Relaxed surfaces of CdZn2Se3 (Cc)

Miller indices refer to the conventional cell with roughly a = 7.2 Å, b = 12.5 Å, c = 7.2 Å, beta = 109.2°. A slab's termination, or an adsorbate's site, needn't be the most stable one. Unless it was free, the lattice is the bulk crystal's, which may come from another functional.

A (010) slab with H added as an adsorbate (4 Cd, 1 H, 12 Se and 8 Zn atoms, net moment 1 μB), relaxed in r2SCAN+rVV10 with the first 12 atoms held:
25
Lattice="7.0616 0 0 -2.321 6.6937 0 0 0 24.6892" pbc="T T F"
Se 5.897 0.701 5.789
Se 1.349 4.23 5.863
Cd -0.901 3.157 6.504
Zn 1.492 6.511 6.498
Zn 6.987 0.053 7.851
Se 2.236 0.938 7.903
Zn 2.308 3.422 7.933
Se 4.595 4.31 8.216
Se 5.911 0.971 9.892
Se 1.133 4.103 10.021
Cd 3.448 0.051 10.094
Zn 5.837 3.402 10.147
Cd 6.989 0.072 12.093
Zn 2.267 3.407 12.095
Se 4.635 4.127 12.125
Se 2.387 0.974 12.302
Zn -1.137 3.424 14.074
Se 1.134 4.291 14.081
Zn 3.418 0.063 14.347
Se 5.756 0.968 14.283
Zn -1.981 6.637 15.661
Se 4.552 4.285 15.992
Se 2.405 0.633 16.462
Cd 1.79 3.252 16.574
H 5.574 4.041 17.024

A (010) slab with H added as an adsorbate (4 Cd, 1 H, 12 Se and 8 Zn atoms, net moment 1 μB), relaxed in r2SCAN+rVV10 with the first 12 atoms held:
25
Lattice="7.0616 0 0 -2.321 6.6937 0 0 0 24.6892" pbc="T T F"
Se 5.897 0.701 5.789
Se 1.349 4.23 5.863
Cd -0.901 3.157 6.504
Zn 1.492 6.511 6.498
Zn 6.987 0.053 7.851
Se 2.236 0.938 7.903
Zn 2.308 3.422 7.933
Se 4.595 4.31 8.216
Se 5.911 0.971 9.892
Se 1.133 4.103 10.021
Cd 3.448 0.051 10.094
Zn 5.837 3.402 10.147
Cd -0.011 0.065 12.069
Zn 2.215 3.432 12.117
Se 4.614 4.127 12.124
Se 2.423 0.989 12.301
Zn 5.763 3.326 14.149
Se 1.048 4.242 14.144
Zn 3.439 0.002 14.328
Se 5.806 0.873 14.268
Cd 3.234 3.364 15.603
Zn 0.267 0.188 16.006
Se 2.497 0.868 16.378
H 2.544 5.989 17.191
Se 3.832 5.319 17.453

A (010) slab (4 Cd, 12 Se and 8 Zn atoms), relaxed in r2SCAN+rVV10 with the first 12 atoms held:
24
Lattice="7.0616 0 0 -2.321 6.6937 0 0 0 24.6892" pbc="T T F"
Se 5.897 0.701 5.789
Se 1.349 4.23 5.863
Cd -0.901 3.157 6.504
Zn 1.492 6.511 6.498
Zn 6.987 0.053 7.851
Se 2.236 0.938 7.903
Zn 2.308 3.422 7.933
Se 4.595 4.31 8.216
Se 5.911 0.971 9.892
Se 1.133 4.103 10.021
Cd 3.448 0.051 10.094
Zn 5.837 3.402 10.147
Zn 2.307 3.401 12.041
Cd 6.977 0.05 12.095
Se 4.664 4.102 12.168
Se 2.378 0.969 12.297
Se 1.063 4.31 13.973
Zn 3.456 0.055 14.338
Se 5.766 0.936 14.287
Zn 5.839 3.421 14.257
Cd 2.625 3.156 15.688
Zn -2.04 6.506 15.691
Se 4.878 4.226 16.327
Se 2.363 0.699 16.401
